Relaxed point defects in Sb2Si3O9 (P63/m)

Each is one defect in a periodic cell, named by the atoms that it adds and removes. Nearby atoms may have rearranged, and its site needn't be the most stable one. Unless it was free, the lattice is the bulk crystal's, which may come from another functional.

One interstitial Si atom (O54Sb12Si19, charge +4), loosely relaxed in r2SCAN+rVV10:
85
Lattice="6.8786 0 -9.1475 -3.4393 5.957 -9.1475 3.4393 5.957 9.1475" pbc="T T T"
O 5.136 4.093 -12.863
O 4.404 8.506 -12.765
O 0.827 5.297 -12.698
Si 4.658 4.744 -11.462
O 4.942 6.364 -11.468
O 2.371 7.083 -11.542
Si 3.905 7.645 -11.457
Si 1.77 5.553 -11.412
O 3.037 4.54 -11.337
O 5.321 3.978 -10.201
O 4.135 8.442 -10.079
O 0.854 5.576 -10.049
Sb 6.867 3.945 -8.981
Sb 0.032 3.982 -8.986
Sb 3.424 9.946 -8.98
O 5.051 1.935 -8.246
O 2.674 3.397 -8.237
O 6.039 6.506 -8.2
O 6.046 9.391 -8.215
O -0.819 6.823 -7.962
O 1.389 7.792 -7.985
Si 5.53 1.219 -6.886
O 7.156 1.469 -6.884
Si 3.053 4.179 -6.882
O 4.56 4.814 -6.87
O 2.025 5.462 -6.892
Si 5.174 6.332 -6.852
Si 6.334 10.218 -6.861
O 5.328 11.51 -6.874
O -2.429 4.856 -6.847
Si -1.97 6.381 -6.839
Si 2.33 7.019 -6.846
O 3.882 7.382 -6.838
Si 0.001 7.937 -6.819
O -0.904 6.86 -5.651
O 1.36 7.7 -5.675
O 5.046 1.933 -5.526
O 2.676 3.411 -5.517
O 6.057 6.477 -5.509
O 6.031 9.371 -5.525
Sb 6.879 4.034 -4.751
Sb -0.039 3.945 -4.744
Sb 3.468 9.898 -4.742
Sb 3.436 1.981 -4.37
Sb 6.877 7.944 -4.387
Sb -0.069 7.926 -3.949
O 7.866 5.419 -3.714
O 4.202 8.356 -3.707
O 0.747 5.497 -3.605
O 1.743 9.828 -3.61
O 0.733 2.589 -3.539
O 5.333 4.018 -3.528
O 1.511 0.364 -2.373
O 2.997 4.466 -2.385
Si 0.487 1.646 -2.251
Si 4.621 4.712 -2.254
Si 1.741 5.517 -2.302
Si 8.663 5.507 -2.309
O 2.339 7.049 -2.303
Si 3.878 7.615 -2.307
O -0.397 10.411 -2.309
Si 1.232 10.665 -2.302
O 4.871 6.313 -2.181
O 9.292 7.016 -2.173
O 7.653 5.313 -1.058
O 4.217 8.572 -1.046
O 0.97 2.438 -0.893
O 5.049 3.895 -0.888
O 0.935 5.323 -0.921
O 1.801 10.058 -0.923
Sb 3.452 2.015 -0.551
Sb 6.874 7.938 -0.27
Sb 0.002 7.94 -0.156
O 6.033 6.561 0.908
O 1.661 7.936 0.945
O 2.887 3.262 1.163
Si 3.068 4.465 2.304
O 4.571 4.973 2.27
O 1.977 5.625 2.303
Si 5.167 6.506 2.265
Si 2.241 7.27 2.292
O 3.863 7.492 2.273
O 2.937 3.285 3.474
O 6.022 6.57 3.628
O 1.669 7.953 3.634

One interstitial Si atom (O54Sb12Si19, charge +3, atomic moments summing to 0.6 μB), loosely relaxed in r2SCAN+rVV10:
85
Lattice="6.8786 0 -9.1475 -3.4393 5.957 -9.1475 3.4393 5.957 9.1475" pbc="T T T"
O 5.159 3.963 -12.798
O 0.879 5.339 -12.813
O 4.421 8.612 -12.534
Si 4.643 4.703 -11.455
Si 1.739 5.502 -11.457
O 4.887 6.334 -11.496
O 2.326 7.057 -11.499
O 3.021 4.501 -11.415
Si 3.84 7.599 -11.349
O 5.248 4.048 -10.117
O 0.83 5.382 -10.131
O 4.163 8.306 -9.943
Sb 0.038 3.947 -8.984
Sb 6.89 3.957 -9.008
Sb 3.478 9.886 -8.933
O 1.849 7.956 -8.352
O 5.024 1.831 -8.295
O 6.011 9.416 -8.253
O 2.662 3.331 -8.237
O 6.073 6.509 -8.087
O -0.608 7.059 -7.528
O 2.037 5.52 -7.137
Si 2.323 7.1 -7.063
O 7.156 1.46 -6.971
O -2.4 4.872 -7.007
Si 5.535 1.205 -6.909
Si 3.008 4.214 -6.938
O 4.541 4.792 -6.867
Si 6.377 10.22 -6.899
Si 5.143 6.312 -6.791
Si -1.955 6.394 -6.782
O 3.895 7.37 -6.766
O 5.356 11.493 -6.808
Si -0.162 7.738 -5.978
O 1.432 7.661 -5.802
O 5.035 1.987 -5.592
O 6.149 9.307 -5.593
O 2.611 3.491 -5.547
O 6.055 6.354 -5.432
O -1.207 6.63 -5.307
Sb 6.796 4.208 -4.865
Sb -0.014 3.945 -4.731
Sb 3.467 9.884 -4.746
Sb 3.403 2.012 -4.451
Sb 6.939 7.962 -4.348
O 7.877 5.448 -3.77
O 0.745 2.448 -3.688
O 4.254 8.407 -3.661
O 5.286 4.074 -3.624
O 1.844 9.884 -3.555
O 0.756 5.332 -3.534
Sb -0.39 8.274 -3.231
Si 8.656 5.49 -2.363
O -0.355 10.381 -2.448
O 1.509 0.389 -2.314
Si 0.474 1.663 -2.303
O 3.018 4.466 -2.325
Si 4.635 4.728 -2.299
Si 1.741 5.5 -2.274
O 2.349 7.025 -2.343
Si 3.876 7.604 -2.31
Si 1.32 10.709 -2.274
O 4.902 6.319 -2.221
O 9.295 6.971 -2.212
O 7.698 5.183 -1.121
O 0.826 2.554 -1.013
O 5.151 3.865 -0.991
O 4.175 8.467 -0.98
O 0.901 5.43 -0.889
O 1.744 10.032 -0.882
Sb 3.694 2.277 -0.393
Sb 6.845 7.894 -0.28
Sb 0.039 7.895 -0.058
O 2.839 3.75 0.604
O 5.977 6.485 0.835
O 1.672 8.008 1.041
Si 3.029 4.426 2.049
Si 5.155 6.435 2.224
O 4.544 4.915 2.285
O 1.974 5.632 2.27
Si 2.273 7.241 2.33
O 3.887 7.465 2.261
O 2.681 3.291 3.173
O 6.067 6.562 3.543
O 1.714 7.882 3.695
